Relaxed crystal structures

Be2GeO4 (Pnma), relaxed in r2SCAN:
{"group": "Pnma", "cell": {"a": 9.93, "b": 5.671, "c": 4.62}, "sites": [["Be", "8d", 0.1719, -0.0006, 0.1683], ["Ge", "4c", 0.4166, 0.25, 0.1755], ["O", "4c", 0.0877, 0.25, 0.2471], ["O", "4c", 0.3938, 0.25, 0.7958], ["O", "8d", 0.1786, 0.5159, 0.8163]]}

Ru2Al4Si (Pnma), relaxed in r2SCAN:
{"group": "Pnma", "cell": {"a": 12.739, "b": 7.6, "c": 4.411}, "sites": [["Ru", "4c", 0.2884, 0.25, 0.1941], ["Ru", "4c", 0.46, 0.25, 0.727], ["Si", "4c", 0.1229, 0.25, -0.0068], ["Al", "8d", 0.4536, 0.4368, 0.234], ["Al", "8d", 0.2952, 0.4353, 0.6999]]}

NiGe4As2 (Pnma), relaxed in r2SCAN:
{"group": "Pnma", "cell": {"a": 10.47, "b": 8.128, "c": 6.46}, "sites": [["Ni", "4c", 0.2686, 0.25, 0.4931], ["Ge", "4c", 0.3728, 0.25, 0.8329], ["Ge", "4c", 0.2145, 0.25, 0.1268], ["As", "8d", 0.3866, 0.0013, 0.4553], ["Ge", "8d", 0.0886, 0.0832, 0.5883]]}

PtGe4As2 (Pnma), no spin, relaxed in r2SCAN:
{"group": "Pnma", "cell": {"a": 10.317, "b": 8.556, "c": 6.701}, "sites": [["Pt", "4c", 0.2524, 0.25, 0.4865], ["Ge", "4c", 0.3636, 0.25, 0.8249], ["Ge", "4c", 0.2095, 0.25, 0.1116], ["As", "8d", 0.3868, -0.003, 0.4462], ["Ge", "8d", 0.0654, 0.0887, 0.6046]]}

Be2MoO4 (Pnma), relaxed in r2SCAN:
{"group": "Pnma", "cell": {"a": 4.562, "b": 5.629, "c": 10.696}, "sites": [["Be", "8d", 0.1465, -0.0035, 0.1802], ["Mo", "4c", 0.1678, 0.25, 0.4352], ["O", "4c", 0.2571, 0.25, 0.6066], ["O", "4c", 0.7508, 0.25, 0.4012], ["O", "8d", 0.7971, 0.0139, 0.1849]]}

BeGa2O4 (Pnma), relaxed in r2SCAN:
{"group": "Pnma", "cell": {"a": 10.057, "b": 6.253, "c": 4.871}, "sites": [["Ga", "8d", 0.1573, 0.0008, 0.1721], ["Be", "4c", 0.4084, 0.25, 0.1742], ["O", "4c", 0.0626, 0.25, 0.2302], ["O", "4c", 0.394, 0.25, 0.8406], ["O", "8d", 0.1696, 0.5417, 0.7975]]}

BeGa2O4 (Pnma), relaxed in HSEsol:
{"group": "Pnma", "cell": {"a": 10, "b": 6.219, "c": 4.845}, "sites": [["Ga", "8d", 0.1573, 0.0008, 0.175], ["Be", "4c", 0.4078, 0.25, 0.177], ["O", "4c", 0.0626, 0.25, 0.2302], ["O", "4c", 0.393, 0.25, 0.8434], ["O", "8d", 0.1701, 0.5423, 0.8012]]}
